Relaxed structures from a DFT study of the aqueous cleavage of the Si-O bond of Si(OH)3-OH by HF; 2 further explicit waters

They can include metastable forms and fragments. Learned potentials proposed many of the starting structures.

The reactants' complex (1 F, 9 H, 6 O and 1 Si atoms, singlet), relaxed in B3LYP-D4 in a continuum of water:
17
pbc="F F F"
O -3.074 0.201 0.968
Si -1.485 0.147 0.599
O -0.854 -1.382 0.623
O -0.654 0.976 1.729
O -1.418 0.777 -0.9
F 2.086 0.636 1.745
O 1.036 0.538 -2.13
O 1.882 -0.996 -0.013
H -3.352 -0.049 1.862
H -1.239 -2.045 0.028
H 0.322 0.899 1.79
H -0.562 0.72 -1.389
H 2.061 -0.065 0.988
H 1.029 0.136 -3.014
H 1.503 1.383 -2.241
H 1.711 -0.484 -0.843
H 1.008 -1.392 0.199

The products' complex (1 F, 9 H, 6 O and 1 Si atoms, singlet), relaxed in B3LYP-D4 in a continuum of water:
17
pbc="F F F"
O -0.12 -1.774 -1.034
Si 0.399 -0.482 -1.879
O -0.773 0.61 -2.143
O 1.765 0.162 -1.277
O 1.707 0.532 1.432
F 0.81 -1.03 -3.332
O -0.72 -0.788 1.437
O -2.319 0.977 0.024
H -0.387 -1.596 -0.098
H -1.385 0.812 -1.381
H 1.809 0.332 -0.303
H 2.454 0.134 1.908
H 1.694 1.461 1.714
H 0.133 -0.335 1.634
H -0.956 -1.29 2.232
H -2.269 1.872 0.396
H -1.844 0.403 0.669

An intermediate (1 F, 9 H, 6 O and 1 Si atoms, singlet), relaxed in B3LYP-D4 in a continuum of water:
17
pbc="F F F"
O -1.104 -1.264 2.281
Si -0.714 -0.089 1.147
O -1.851 0.757 0.252
O -0.648 -1.279 -0.127
O 0.945 0.298 0.933
F -0.775 1.137 2.398
O 0.18 -0.66 -2.526
O 1.996 0.531 -1.341
H -1.189 -0.916 3.18
H -2.126 1.583 0.673
H -0.171 -2.085 0.117
H 1.598 0.464 -0.371
H 1.261 0.978 1.547
H -0.252 -0.929 -1.652
H -0.454 -0.079 -2.975
H 1.249 0.078 -1.962
H 2.056 1.475 -1.572

An intermediate (1 F, 9 H, 6 O and 1 Si atoms, singlet), relaxed in B3LYP-D4 in a continuum of water:
17
pbc="F F F"
O 1.781 -0.723 0.037
Si 0.533 -0.771 -1.057
O 0.757 -0.406 -2.662
O -1.035 -0.843 -0.471
O 0.472 1.109 -0.804
F 0.634 -2.451 -1.297
O 0.223 2.008 1.59
O -1.639 0.107 2.065
H 2.146 -1.592 0.258
H 0.816 -1.183 -3.237
H -1.512 -0.251 1.154
H -0.172 1.589 -1.348
H -2.547 0.446 2.081
H -1.418 -1.733 -0.508
H 1.016 1.848 2.126
H 0.405 1.476 0.15
H -0.46 1.368 1.923

An intermediate (1 F, 9 H, 6 O and 1 Si atoms, singlet), relaxed in B3LYP-D4 in a continuum of water:
17
pbc="F F F"
O 1.727 -0.511 -0.472
Si 0.608 0.518 -1.14
O 1.003 2.057 -1.623
O 0.511 1.263 0.601
O -1.014 0.121 -1.002
F 0.745 -0.138 -2.703
O -0.034 -0.29 2.573
O -1.989 -1.415 1.089
H 2.066 -1.176 -1.088
H 1.117 2.153 -2.58
H -0.061 2.041 0.697
H -1.386 -0.266 -1.808
H -1.882 -2.348 0.85
H 0.691 -0.906 2.762
H 0.324 0.644 1.397
H -0.747 -0.836 2.148
H -1.68 -0.91 0.299
